Relaxed point defects in TaInIrLi (F-43m)

Each is one defect in a periodic cell, named by the atoms that it adds and removes. Nearby atoms may have rearranged, and its site needn't be the most stable one. Unless it was free, the lattice is the bulk crystal's, which may come from another functional.

Li in place of one Ir atom (In13Ir12Li14Ta13, charge -3, atomic moments summing to 3.6 μB), loosely relaxed in r2SCAN:
52
Lattice="9.4761 -3.1587 0 0 -9.4761 -3.1587 -3.1587 0 -9.4761" pbc="T T T"
Li 4.725 -11.051 -11.055
Li -1.574 -7.894 -11.071
Li 1.606 -7.925 -11.08
Ir 4.713 -7.867 -11.084
In -0.09 -6.415 -9.576
In 3.158 -9.477 -9.477
Ta 3.157 -6.318 -9.471
In 6.318 -6.322 -9.479
Ta 0.017 -3.156 -9.48
In 3.194 -3.156 -9.476
Ta 0.051 -9.52 -9.439
Ta 6.271 -9.425 -9.438
Ir 4.717 -11.087 -7.89
Li -1.565 -7.898 -7.875
Ir 1.605 -7.856 -7.872
Li 4.723 -7.89 -7.89
Li 1.548 -4.778 -7.942
Ir 4.729 -4.758 -7.86
Ir -1.543 -4.707 -7.883
Li -1.575 -1.612 -7.906
Ir 1.598 -1.587 -7.93
In 6.316 -9.473 -6.355
In 6.43 -3.058 -6.417
In 0.009 -9.482 -6.324
Ta 3.168 -9.491 -6.316
Ta 0.007 -6.299 -6.322
In 3.165 -6.311 -6.285
Ta 6.323 -6.316 -6.31
Ta 3.166 -3.168 -6.327
In 0.008 -3.134 -6.32
Ir 7.881 -11.014 -4.772
Li 1.579 -7.901 -4.767
Ir 4.758 -7.938 -4.759
Li 4.801 -4.681 -4.795
Li 4.717 -11.032 -4.707
Li 7.925 -7.941 -4.722
Ir 7.862 -4.752 -4.713
Ir 1.545 -4.708 -4.749
Li 1.6 -1.609 -4.731
Ta 6.325 -9.479 -3.181
Ta 3.219 -6.258 -3.205
In 6.291 -6.322 -3.17
Ta -0.009 -3.165 -3.174
In 3.175 -3.185 -3.165
Ta 6.319 -3.157 -3.156
In 3.056 -9.388 -3.084
In 0.093 -6.414 -3.07
Li 7.891 -4.774 -1.61
Li 1.57 -4.714 -1.593
Ir 1.606 -1.607 -1.61
Ir 4.768 -4.709 -1.546
Ta 9.432 -3.219 -0.055

Li in place of one Ir atom (In13Ir12Li14Ta13, charge -5, atomic moments summing to 2.2 μB), loosely relaxed in r2SCAN:
52
Lattice="9.4761 -3.1587 0 0 -9.4761 -3.1587 -3.1587 0 -9.4761" pbc="T T T"
Li -1.576 -7.898 -11.074
Li 1.623 -7.935 -11.09
Ir 4.709 -7.861 -11.091
Li 4.713 -11.049 -11.045
In -0.101 -6.431 -9.586
Ta 0.017 -9.489 -9.482
In 3.152 -9.482 -9.482
Ta 6.306 -9.456 -9.479
Ta 3.16 -6.316 -9.462
In 6.312 -6.322 -9.473
Ta 0.021 -3.155 -9.48
In 3.214 -3.156 -9.475
Ir 4.704 -11.093 -7.885
Li -1.565 -7.898 -7.863
Li 4.734 -7.91 -7.909
Ir 1.624 -7.843 -7.867
Li 1.546 -4.777 -7.941
Ir -1.528 -4.701 -7.874
Li -1.577 -1.628 -7.91
Ir 1.594 -1.595 -7.944
Ir 4.719 -4.763 -7.839
In 6.313 -9.47 -6.378
In 6.441 -3.047 -6.425
In 0.016 -9.481 -6.331
Ta 3.171 -9.494 -6.31
Ta 0.006 -6.293 -6.325
In 3.168 -6.312 -6.264
Ta 6.317 -6.315 -6.307
Ta 3.168 -3.169 -6.321
In 0.011 -3.119 -6.316
Ir 7.871 -11.005 -4.793
Ir 4.77 -7.953 -4.762
Li 1.576 -7.9 -4.781
Ir 1.534 -4.698 -4.751
Li 4.788 -4.69 -4.773
Li 4.717 -11.027 -4.699
Li 7.924 -7.946 -4.725
Ir 7.856 -4.757 -4.7
Li 1.585 -1.59 -4.741
Ta 6.331 -9.482 -3.186
Ta 3.184 -6.292 -3.163
In 6.28 -6.32 -3.166
Ta -0.012 -3.168 -3.175
In 3.173 -3.195 -3.165
Ta 6.319 -3.158 -3.159
In 3.041 -9.374 -3.078
In 0.102 -6.43 -3.064
Li 7.914 -4.764 -1.6
Li 1.56 -4.695 -1.595
Ir 1.607 -1.614 -1.62
Ir 4.78 -4.695 -1.538
Ta 9.465 -3.189 -0.022

Ta in place of one Li atom (In13Ir13Li12Ta14, charge +2, atomic moments summing to 1.5 μB), loosely relaxed in r2SCAN:
52
Lattice="9.4761 -3.1587 0 0 -9.4761 -3.1587 -3.1587 0 -9.4761" pbc="T T T"
Li 4.756 -11.037 -11.07
Ir -1.605 -7.908 -11.076
Li 1.573 -7.91 -11.075
Ir 4.748 -7.907 -11.074
Ta 0.002 -9.473 -9.484
In 3.151 -9.476 -9.49
Ta 6.306 -9.473 -9.48
In -0.064 -6.369 -9.53
Ta 3.18 -6.338 -9.5
In 6.309 -6.317 -9.482
Ta -0.05 -3.147 -9.505
In 3.196 -3.115 -9.533
Ir 4.738 -11.03 -7.883
Li -1.623 -7.928 -7.912
Ir 1.562 -7.878 -7.91
Li 4.743 -7.927 -7.912
Ir -1.582 -4.736 -7.897
Ta 1.57 -4.708 -7.889
Ir 4.713 -4.743 -7.899
Li -1.613 -1.568 -7.902
Ir 1.56 -1.597 -7.892
In -0.016 -9.469 -6.334
Ta 3.141 -9.485 -6.323
In 6.305 -9.47 -6.318
In 3.202 -6.386 -6.274
Ta -0.049 -6.35 -6.306
Ta 6.304 -6.322 -6.319
In 6.301 -3.158 -6.328
In -0.078 -3.106 -6.256
Ta 3.194 -3.138 -6.295
Li 4.712 -11.047 -4.76
Ir 1.573 -4.733 -4.765
Ir 7.882 -11.045 -4.742
Li 1.567 -7.928 -4.73
Ir 4.742 -7.906 -4.711
Li 7.864 -7.911 -4.713
Li 4.746 -4.754 -4.728
Ir 7.86 -4.714 -4.731
Li 1.588 -1.575 -4.739
In 3.146 -9.492 -3.161
Ta 6.295 -9.47 -3.152
In 0.001 -6.319 -3.18
Ta 3.146 -6.317 -3.163
In 6.313 -6.316 -3.15
Ta 0.002 -3.157 -3.162
In 3.149 -3.164 -3.164
Ta 6.292 -3.164 -3.167
Li 1.542 -4.749 -1.611
Ir 4.72 -4.741 -1.565
Li 7.913 -4.741 -1.611
Ir 1.55 -1.556 -1.609
Ta 9.469 -3.163 -0.004

Ta in place of one Li atom (In13Ir13Li12Ta14, charge +1, atomic moments summing to 0.8 μB), loosely relaxed in r2SCAN:
52
Lattice="9.4761 -3.1587 0 0 -9.4761 -3.1587 -3.1587 0 -9.4761" pbc="T T T"
Li 4.755 -11.041 -11.07
Ir -1.606 -7.909 -11.077
Li 1.574 -7.916 -11.08
Ir 4.755 -7.915 -11.076
Ta -0.005 -9.472 -9.483
In 3.156 -9.478 -9.489
Ta 6.305 -9.47 -9.48
In -0.064 -6.37 -9.531
Ta 3.174 -6.336 -9.502
In 6.312 -6.315 -9.488
Ta -0.033 -3.144 -9.499
In 3.188 -3.122 -9.52
Ir 4.745 -11.027 -7.88
Li -1.624 -7.924 -7.911
Ir 1.571 -7.888 -7.917
Li 4.744 -7.923 -7.913
Ir -1.587 -4.728 -7.902
Ta 1.551 -4.737 -7.878
Ir 4.718 -4.747 -7.896
Li -1.616 -1.566 -7.902
Ir 1.558 -1.586 -7.888
In -0.021 -9.458 -6.34
Ta 3.145 -9.482 -6.324
In 6.315 -9.468 -6.317
In 3.2 -6.384 -6.274
Ta -0.035 -6.341 -6.31
Ta 6.304 -6.323 -6.32
In 6.297 -3.157 -6.325
In -0.072 -3.106 -6.256
Ta 3.179 -3.139 -6.302
Li 4.721 -11.044 -4.759
Ir 1.584 -4.73 -4.75
Ir 7.868 -11.061 -4.729
Li 1.564 -7.929 -4.734
Ir 4.742 -7.906 -4.713
Li 7.868 -7.913 -4.716
Li 4.745 -4.746 -4.726
Ir 7.859 -4.717 -4.732
Li 1.583 -1.569 -4.735
In 3.143 -9.495 -3.166
Ta 6.302 -9.477 -3.154
In 0.001 -6.322 -3.187
Ta 3.147 -6.318 -3.163
In 6.315 -6.32 -3.151
Ta -0.004 -3.155 -3.161
In 3.152 -3.157 -3.159
Ta 6.296 -3.16 -3.161
Li 1.545 -4.746 -1.612
Ir 4.721 -4.743 -1.571
Li 7.909 -4.741 -1.61
Ir 1.538 -1.551 -1.619
Ta 9.463 -3.164 -0.008

Ta in place of one Ir atom (In13Ir12Li13Ta14, charge +2, atomic moments summing to 1.4 μB), loosely relaxed in r2SCAN:
52
Lattice="9.4761 -3.1587 0 0 -9.4761 -3.1587 -3.1587 0 -9.4761" pbc="T T T"
Li 4.731 -11.06 -11.077
Ta -1.578 -7.866 -11.077
Li 1.594 -7.924 -11.055
Ir 4.714 -7.87 -11.056
In 3.166 -9.476 -9.478
In 0.002 -6.319 -9.464
Ta 3.171 -6.324 -9.474
In 6.329 -6.323 -9.484
Ta 0.017 -3.151 -9.487
In 3.169 -3.152 -9.476
Ta 0.07 -9.552 -9.4
Ta 6.276 -9.434 -9.434
Ir 4.726 -11.053 -7.879
Li -1.567 -7.912 -7.89
Ir 1.606 -7.894 -7.865
Li 4.715 -7.871 -7.883
Ir 4.726 -4.759 -7.914
Ir -1.577 -4.696 -7.876
Li 1.589 -4.742 -7.911
Li -1.581 -1.596 -7.903
Ir 1.62 -1.582 -7.901
In 0.006 -9.477 -6.319
Ta 3.171 -9.49 -6.334
In 6.325 -9.481 -6.333
Ta 0.007 -6.299 -6.318
In 3.159 -6.315 -6.311
Ta 6.319 -6.326 -6.323
Ta 3.148 -3.162 -6.332
In 6.319 -3.152 -6.331
In 0.004 -3.144 -6.326
Li 4.745 -11.073 -4.759
Ir 7.892 -11.048 -4.756
Li 1.58 -7.902 -4.758
Ir 4.758 -7.895 -4.759
Li 7.885 -7.893 -4.754
Ir 1.58 -4.713 -4.762
Li 4.767 -4.72 -4.775
Ir 7.885 -4.748 -4.713
Li 1.618 -1.622 -4.723
In 3.148 -9.48 -3.17
Ta 6.314 -9.477 -3.187
In -0.005 -6.303 -3.169
Ta 3.23 -6.271 -3.208
In 6.307 -6.327 -3.164
In 3.174 -3.178 -3.168
Ta -0.01 -3.145 -3.178
Ta 6.314 -3.163 -3.143
Li 7.874 -4.776 -1.596
Li 1.58 -4.72 -1.592
Ir 4.76 -4.717 -1.569
Ir 1.584 -1.611 -1.605
Ta 9.423 -3.213 -0.064

Ta in place of one In atom (In12Ir13Li13Ta14, charge -2), loosely relaxed in r2SCAN:
52
Lattice="9.4761 -3.1587 0 0 -9.4761 -3.1587 -3.1587 0 -9.4761" pbc="T T T"
Li 4.756 -11.06 -11.062
Ir -1.633 -7.946 -11.128
Li 1.603 -7.947 -11.094
Ir 4.727 -7.893 -11.07
In 3.183 -9.49 -9.477
Ta 6.384 -9.479 -9.486
Ta -0.011 -9.414 -9.495
Ta -0.041 -6.334 -9.483
Ta 3.107 -6.329 -9.48
In 6.292 -6.323 -9.472
Ta -0.02 -3.224 -9.465
In 3.149 -3.165 -9.486
Ir 4.737 -11.07 -7.892
Li -1.62 -7.942 -7.856
Ir 1.593 -7.905 -7.905
Li 4.738 -7.907 -7.907
Li 1.606 -4.721 -7.864
Ir 4.707 -4.734 -7.887
Li -1.587 -1.583 -7.907
Ir 1.593 -1.569 -7.904
Ir -1.606 -4.7 -7.84
Ta -0.011 -6.302 -6.373
In 0.007 -9.478 -6.318
Ta 3.158 -9.481 -6.31
In 6.295 -9.478 -6.316
In 3.147 -6.329 -6.292
Ta 6.29 -6.306 -6.312
Ta 3.158 -3.155 -6.313
In 6.305 -3.171 -6.327
In -0.004 -3.117 -6.313
Ir 7.874 -11.064 -4.755
Li 7.877 -7.889 -4.78
Li 4.721 -11.099 -4.74
Li 1.565 -7.901 -4.731
Ir 4.733 -7.905 -4.722
Ir 1.56 -4.714 -4.746
Li 4.723 -4.748 -4.718
Ir 7.875 -4.72 -4.725
Li 1.58 -1.551 -4.748
In 3.149 -9.518 -3.182
Ta 6.315 -9.488 -3.168
In -0.025 -6.315 -3.196
In 6.312 -6.32 -3.165
Ta -0.016 -3.152 -3.175
In 3.149 -3.162 -3.173
Ta 6.311 -3.164 -3.159
Ta 3.141 -6.336 -3.101
Li 7.879 -4.758 -1.585
Li 1.531 -4.711 -1.637
Ir 4.72 -4.738 -1.584
Ir 1.563 -1.603 -1.595
Ta 9.452 -3.176 -0.017

Ta in place of one In atom (In12Ir13Li13Ta14, charge -4), loosely relaxed in r2SCAN:
52
Lattice="9.4761 -3.1587 0 0 -9.4761 -3.1587 -3.1587 0 -9.4761" pbc="T T T"
Ir -1.644 -7.925 -11.292
Li 4.794 -11.049 -11.096
Li 1.593 -7.94 -11.068
Ir 4.732 -7.878 -11.108
In 3.254 -9.525 -9.502
Ta 3.145 -6.354 -9.463
In 6.278 -6.319 -9.496
In 3.122 -3.203 -9.487
Ta 6.493 -9.535 -9.439
Ta -0.065 -9.306 -9.43
Ta -0.045 -3.186 -9.442
Ta -0.148 -6.472 -9.344
Ir 1.79 -7.946 -7.891
Li 4.773 -7.909 -7.917
Li 1.573 -4.738 -7.866
Ir 4.719 -4.714 -7.889
Li -1.581 -1.554 -7.903
Ir 1.623 -1.573 -7.918
Ir 4.773 -11.117 -7.849
Ir -1.616 -4.534 -7.815
Li 7.71 -11.239 -7.715
Ta -0.084 -6.346 -6.483
In 6.334 -3.138 -6.371
In 0.045 -9.452 -6.347
Ta 3.212 -9.494 -6.307
In 6.322 -9.44 -6.334
In 3.159 -6.301 -6.287
Ta 6.287 -6.256 -6.293
In 0.014 -3.056 -6.275
Ta 3.165 -3.143 -6.32
Ir 7.821 -11.108 -4.784
Li 1.567 -7.887 -4.785
Li 7.88 -7.864 -4.801
Li 1.603 -1.518 -4.759
Li 4.728 -11.087 -4.723
Ir 4.748 -7.902 -4.728
Ir 1.583 -4.691 -4.749
Li 4.715 -4.72 -4.741
Ir 7.833 -4.693 -4.676
In -0.057 -6.297 -3.268
In 3.171 -9.526 -3.183
Ta 6.32 -9.491 -3.177
Ta 3.119 -6.344 -3.157
Ta -0.02 -3.143 -3.181
In 6.277 -6.314 -3.141
In 3.149 -3.18 -3.14
Ta 6.26 -3.208 -3.111
Li 1.541 -4.754 -1.635
Li 7.89 -4.76 -1.595
Ir 1.558 -1.595 -1.604
Ir 4.611 -4.845 -1.484
Ta 9.446 -3.174 -0.066

Ta in place of one In atom (In12Ir13Li13Ta14, charge +1, atomic moments summing to 0.8 μB), loosely relaxed in r2SCAN:
52
Lattice="9.4761 -3.1587 0 0 -9.4761 -3.1587 -3.1587 0 -9.4761" pbc="T T T"
Li 4.693 -11.073 -11.086
Li 1.594 -7.93 -11.084
Ir 4.721 -7.896 -11.065
Ir -1.54 -7.781 -11.004
Ta -0.005 -9.489 -9.479
In 3.139 -9.474 -9.452
Ta 6.269 -9.479 -9.489
Ta -0.011 -6.352 -9.481
Ta 3.182 -6.327 -9.473
In 6.32 -6.339 -9.466
Ta -0.018 -3.151 -9.474
In 3.131 -3.188 -9.503
Ir -1.505 -4.844 -7.99
Ir 4.732 -11.062 -7.88
Li -1.606 -7.916 -7.886
Li 4.73 -7.907 -7.871
Ir 1.521 -7.794 -7.949
Li 1.591 -4.727 -7.874
Ir 4.737 -4.733 -7.891
Li -1.615 -1.577 -7.907
Ir 1.579 -1.58 -7.902
In 6.32 -3.137 -6.352
In 0.017 -9.477 -6.347
Ta 3.168 -9.497 -6.301
In 6.328 -9.463 -6.324
Ta -0.001 -6.319 -6.286
In 3.145 -6.326 -6.317
Ta 6.293 -6.3 -6.302
In -0.037 -3.164 -6.337
Ta 3.148 -3.153 -6.325
Li 4.729 -4.716 -4.766
Li 4.751 -11.06 -4.745
Ir 7.879 -11.083 -4.748
Li 1.576 -7.932 -4.745
Ir 4.73 -7.9 -4.745
Li 7.869 -7.889 -4.723
Ir 1.561 -4.714 -4.741
Ir 7.862 -4.73 -4.739
Li 1.588 -1.612 -4.733
Ta 6.305 -9.482 -3.162
In -0.017 -6.336 -3.172
Ta 3.142 -6.317 -3.191
In 6.292 -6.306 -3.156
Ta -0.011 -3.163 -3.171
Ta 6.325 -3.15 -3.179
In 3.129 -9.471 -3.147
In 3.169 -3.177 -3.144
Li 7.907 -4.753 -1.614
Li 1.542 -4.732 -1.615
Ir 1.564 -1.573 -1.584
Ir 4.633 -4.852 -1.49
Ta 9.446 -3.18 -0.029

Ta in place of one In atom (In12Ir13Li13Ta14, charge -1, atomic moments summing to 0.8 μB), loosely relaxed in r2SCAN:
52
Lattice="9.4761 -3.1587 0 0 -9.4761 -3.1587 -3.1587 0 -9.4761" pbc="T T T"
Li 4.736 -11.062 -11.07
Ir -1.609 -7.888 -11.098
Li 1.604 -7.935 -11.099
Ir 4.725 -7.893 -11.064
In 3.164 -9.481 -9.468
Ta 6.337 -9.482 -9.488
Ta -0.009 -9.416 -9.49
Ta -0.032 -6.343 -9.482
Ta 3.138 -6.327 -9.475
In 6.304 -6.328 -9.466
Ta -0.019 -3.216 -9.467
In 3.141 -3.175 -9.492
Ir 4.733 -11.064 -7.891
Li -1.622 -7.935 -7.855
Ir 1.577 -7.865 -7.907
Li 4.736 -7.908 -7.894
Ir -1.58 -4.755 -7.882
Li 1.601 -4.727 -7.861
Ir 4.72 -4.734 -7.89
Li -1.586 -1.578 -7.905
Ir 1.588 -1.571 -7.903
In 0.01 -9.481 -6.326
Ta 3.161 -9.486 -6.305
In 6.301 -9.477 -6.314
Ta -0.007 -6.313 -6.336
In 3.152 -6.323 -6.299
Ta 6.298 -6.306 -6.31
Ta 3.154 -3.153 -6.32
In 6.31 -3.16 -6.339
In -0.017 -3.128 -6.321
Ir 7.875 -11.073 -4.752
Li 7.877 -7.892 -4.766
Li 4.725 -11.094 -4.738
Li 1.57 -7.91 -4.733
Ir 4.73 -7.901 -4.73
Ir 1.558 -4.713 -4.746
Li 4.729 -4.739 -4.738
Ir 7.872 -4.72 -4.731
Li 1.578 -1.562 -4.748
In 3.143 -9.506 -3.171
Ta 6.309 -9.486 -3.167
In -0.028 -6.317 -3.191
In 6.312 -6.318 -3.167
Ta -0.012 -3.155 -3.174
In 3.157 -3.167 -3.165
Ta 6.312 -3.163 -3.166
Ta 3.141 -6.326 -3.144
Ir 4.696 -4.786 -1.561
Li 7.891 -4.758 -1.59
Li 1.533 -4.719 -1.635
Ir 1.563 -1.596 -1.589
Ta 9.455 -3.174 -0.017

Ta in place of one In atom (In12Ir13Li13Ta14, charge -3, atomic moments summing to 0.7 μB), loosely relaxed in r2SCAN:
52
Lattice="9.4761 -3.1587 0 0 -9.4761 -3.1587 -3.1587 0 -9.4761" pbc="T T T"
Ir -1.646 -7.935 -11.241
Li 4.775 -11.06 -11.091
Li 1.597 -7.935 -11.078
Ir 4.733 -7.883 -11.089
In 3.226 -9.513 -9.493
Ta 6.429 -9.501 -9.475
Ta -0.024 -9.363 -9.467
Ta 3.129 -6.353 -9.458
In 6.282 -6.317 -9.485
In 3.126 -3.189 -9.494
Ta -0.118 -6.435 -9.383
Ta -0.043 -3.196 -9.446
Ir 4.763 -11.098 -7.87
Ir 1.724 -7.942 -7.881
Li 4.759 -7.909 -7.909
Li 1.58 -4.728 -7.873
Ir 4.71 -4.718 -7.891
Li -1.586 -1.559 -7.906
Ir 1.606 -1.567 -7.914
Li -1.7 -8.015 -7.775
Ir -1.614 -4.593 -7.826
Ta -0.035 -6.316 -6.425
In 6.327 -3.149 -6.358
In 0.029 -9.466 -6.334
Ta 3.193 -9.491 -6.306
In 6.314 -9.451 -6.331
In 3.158 -6.31 -6.287
Ta 6.288 -6.275 -6.301
In 0.007 -3.079 -6.291
Ta 3.164 -3.147 -6.32
Ir 7.841 -11.088 -4.776
Li 1.567 -7.901 -4.767
Li 7.875 -7.868 -4.795
Ir 1.572 -4.7 -4.751
Li 4.728 -11.086 -4.732
Ir 4.745 -7.899 -4.724
Li 4.719 -4.731 -4.735
Ir 7.852 -4.702 -4.696
Li 1.601 -1.534 -4.748
In 3.164 -9.521 -3.186
Ta 6.319 -9.486 -3.175
In -0.047 -6.301 -3.241
Ta -0.015 -3.148 -3.179
Ta 3.118 -6.348 -3.138
In 6.289 -6.309 -3.144
In 3.158 -3.18 -3.15
Ta 6.285 -3.186 -3.136
Li 7.887 -4.761 -1.587
Li 1.544 -4.739 -1.629
Ir 1.563 -1.601 -1.6
Ir 4.629 -4.828 -1.497
Ta 9.447 -3.176 -0.049

Ir in place of one Li atom (In13Ir14Li12Ta13, charge -4, atomic moments summing to 1.6 μB), relaxed in r2SCAN:
52
Lattice="9.4761 -3.1587 0 0 -9.4761 -3.1587 -3.1587 0 -9.4761" pbc="T T T"
Ir -1.673 -7.985 -11.159
Li 1.63 -7.91 -11.059
Ir 4.772 -7.899 -11.076
Li 4.727 -11.1 -11.026
In -0.181 -6.503 -9.625
Ta -0.003 -9.487 -9.469
In 3.2 -9.457 -9.466
Ta 6.283 -9.461 -9.477
In 6.345 -6.303 -9.51
Ta 6.296 -3.181 -9.483
Ta 3.144 -6.265 -9.413
Ta 0.054 -3.155 -9.444
In 3.134 -3.199 -9.396
Ir 1.272 -4.998 -8.184
Ir 4.755 -11.027 -7.877
Ir 1.595 -7.981 -7.866
Li 4.769 -7.857 -7.882
Ir -1.686 -4.73 -7.89
Ir 4.862 -4.745 -7.861
Li -1.577 -1.556 -7.916
Ir 1.585 -1.461 -7.874
Li -1.613 -7.887 -7.829
In 6.326 -9.474 -6.293
In -0.042 -9.441 -6.306
Ta 3.152 -9.446 -6.318
In 3.147 -6.27 -6.332
Ta 6.351 -6.312 -6.317
Ta 0.054 -6.249 -6.296
In 0.026 -3.174 -6.343
Ta 3.085 -3.223 -6.348
In 6.322 -3.141 -6.275
Ir 4.741 -7.868 -4.75
Ir 7.816 -11.09 -4.695
Li 4.754 -11.043 -4.749
Li 1.57 -7.905 -4.72
Li 7.901 -7.895 -4.724
Li 4.746 -4.732 -4.744
Ir 7.913 -4.741 -4.732
Li 1.589 -1.551 -4.729
Ir 1.574 -4.719 -4.634
In 3.166 -9.476 -3.196
In -0.036 -6.341 -3.169
Ta 3.154 -6.306 -3.168
In 6.333 -6.328 -3.154
Ta 0 -3.144 -3.151
In 3.163 -3.114 -3.155
Ta 6.317 -9.467 -3.149
Ta 6.301 -3.169 -3.138
Ir 4.74 -4.722 -1.667
Li 7.884 -4.756 -1.577
Li 1.568 -4.703 -1.601
Ir 1.548 -1.533 -1.628

Ir in place of one Li atom (In13Ir14Li12Ta13, charge +1, atomic moments summing to 0.9 μB), relaxed in r2SCAN:
52
Lattice="9.4761 -3.1587 0 0 -9.4761 -3.1587 -3.1587 0 -9.4761" pbc="T T T"
Li 4.755 -11.049 -11.059
Ir -1.599 -7.907 -11.08
Li 1.594 -7.923 -11.075
Ir 4.768 -7.902 -11.062
Ta -0.005 -9.477 -9.484
In 3.178 -9.481 -9.484
Ta 6.33 -9.474 -9.486
In -0.032 -6.38 -9.516
Ta 3.15 -6.34 -9.471
In 6.326 -6.318 -9.481
Ta 0.012 -3.138 -9.473
In 3.188 -3.113 -9.507
Ir 4.753 -11.038 -7.885
Li -1.591 -7.922 -7.895
Ir 1.584 -7.932 -7.901
Li 4.752 -7.919 -7.914
Ir -1.545 -4.725 -7.903
Ir 1.565 -4.73 -7.909
Ir 4.718 -4.745 -7.901
Li -1.594 -1.57 -7.909
Ir 1.575 -1.538 -7.895
In -0.009 -9.481 -6.325
Ta 3.167 -9.484 -6.32
In 6.34 -9.47 -6.327
In 3.19 -6.372 -6.295
Ta 0.023 -6.334 -6.334
Ta 6.319 -6.318 -6.312
In 6.301 -3.158 -6.322
In -0.027 -3.107 -6.277
Ta 3.151 -3.147 -6.328
Li 4.744 -11.043 -4.757
Ir 1.596 -4.739 -4.753
Ir 7.897 -11.053 -4.745
Li 1.572 -7.924 -4.744
Ir 4.761 -7.896 -4.726
Li 7.906 -7.92 -4.742
Li 4.739 -4.733 -4.74
Ir 7.87 -4.726 -4.732
Li 1.59 -1.567 -4.733
In 3.156 -9.482 -3.178
Ta 6.329 -9.471 -3.164
In 0.006 -6.319 -3.18
Ta 3.162 -6.323 -3.165
Ta -0.004 -3.155 -3.16
In 3.164 -3.151 -3.161
Ta 6.315 -3.158 -3.158
In 6.327 -6.323 -3.145
Li 7.897 -4.755 -1.586
Li 1.582 -4.729 -1.596
Ir 4.732 -4.736 -1.561
Ir 1.56 -1.572 -1.596
Ta -0.003 -0.004 -0.012

Ir in place of one Li atom (In13Ir14Li12Ta13, charge -5, atomic moments summing to 0.7 μB), relaxed in r2SCAN:
52
Lattice="9.4761 -3.1587 0 0 -9.4761 -3.1587 -3.1587 0 -9.4761" pbc="T T T"
Ir -1.669 -7.985 -11.145
Li 1.633 -7.913 -11.052
Ir 4.762 -7.902 -11.078
Li 4.717 -11.12 -11.011
In -0.173 -6.495 -9.608
Ta -0.003 -9.483 -9.463
In 3.204 -9.477 -9.466
Ta 6.279 -9.462 -9.473
In 6.341 -6.312 -9.518
Ta 6.302 -3.182 -9.479
Ta 3.124 -6.252 -9.402
Ta 0.073 -3.162 -9.435
In 3.147 -3.194 -9.403
Ir 1.303 -4.976 -8.183
Ir 4.777 -11.007 -7.864
Ir 1.606 -8.022 -7.86
Li 4.767 -7.86 -7.889
Ir 4.899 -4.753 -7.866
Ir -1.701 -4.721 -7.889
Li -1.579 -1.559 -7.924
Ir 1.569 -1.431 -7.885
Li -1.608 -7.88 -7.823
Ta 3.005 -3.289 -6.407
Ta 3.158 -9.456 -6.314
In 6.341 -9.467 -6.282
In -0.043 -9.444 -6.299
In 3.157 -6.285 -6.338
Ta 6.349 -6.309 -6.316
Ta 0.09 -6.22 -6.314
In 0.007 -3.16 -6.344
In 6.312 -3.139 -6.269
Li 4.733 -4.719 -4.751
Ir 7.822 -11.09 -4.691
Li 4.759 -11.041 -4.746
Li 1.559 -7.903 -4.729
Ir 4.744 -7.872 -4.749
Li 7.908 -7.899 -4.725
Ir 7.91 -4.739 -4.727
Li 1.593 -1.554 -4.734
Ir 1.56 -4.722 -4.614
In 3.155 -9.467 -3.202
In -0.038 -6.348 -3.158
Ta 3.15 -6.302 -3.164
In 6.329 -6.327 -3.157
In 3.165 -3.103 -3.172
Ta 6.318 -9.464 -3.147
Ta 6.302 -3.162 -3.143
Ta -0.003 -3.146 -3.146
Ir 4.738 -4.715 -1.692
Li 7.879 -4.757 -1.573
Li 1.577 -4.697 -1.596
Ir 1.543 -1.54 -1.625

Ir in place of one Ta atom (In13Ir14Li13Ta12, charge -4), loosely relaxed in r2SCAN:
52
Lattice="9.4761 -3.1587 0 0 -9.4761 -3.1587 -3.1587 0 -9.4761" pbc="T T T"
Ir -2.991 -9.344 -12.484
Li 4.778 -11.133 -11.107
Li 1.563 -7.925 -11.073
Ir 4.775 -7.897 -11.057
Ir -1.411 -7.792 -10.926
Ta 0.005 -9.483 -9.467
In 3.174 -9.486 -9.505
Ta 6.362 -9.471 -9.499
Ta 3.16 -6.316 -9.473
In 6.3 -6.204 -9.466
Ta 0.004 -3.156 -9.496
In 3.285 -3.139 -9.471
In 0.072 -6.253 -9.4
Li 4.716 -7.86 -7.954
Li -1.642 -1.536 -7.973
Ir 4.753 -11.073 -7.949
Li -1.581 -7.926 -7.91
Ir 1.572 -7.947 -7.88
Ir -1.617 -4.698 -7.923
Li 1.629 -4.711 -7.898
Ir 1.576 -1.579 -7.921
Ir 4.567 -4.898 -7.757
In 6.222 -9.398 -6.391
In 6.308 -3.204 -6.439
Ta 3.146 -9.507 -6.343
Ta -0.03 -6.317 -6.317
Ta 6.296 -6.314 -6.31
In -0.017 -3.157 -6.336
Ta 3.142 -3.175 -6.329
In -0.012 -9.47 -6.223
In 3.066 -6.407 -6.222
Ir 7.738 -10.916 -4.916
Li 4.752 -4.77 -4.781
Li 4.767 -11.076 -4.736
Li 1.5 -7.994 -4.674
Ir 4.713 -7.903 -4.673
Li 7.903 -7.92 -4.727
Ir 1.526 -4.738 -4.715
Ir 7.898 -4.719 -4.748
Li 1.56 -1.591 -4.73
In 3.066 -9.529 -3.196
Ta 6.314 -9.473 -3.17
In -0.015 -6.45 -3.174
Ta -0.009 -3.159 -3.161
In 3.22 -3.22 -3.223
Ta 6.33 -3.15 -3.182
Ta 3.153 -6.301 -3.114
In 6.341 -6.301 -3.133
Ir 1.666 -1.705 -1.697
Li 1.538 -4.712 -1.588
Ir 4.776 -4.709 -1.548
Li 8.033 -4.575 -1.435
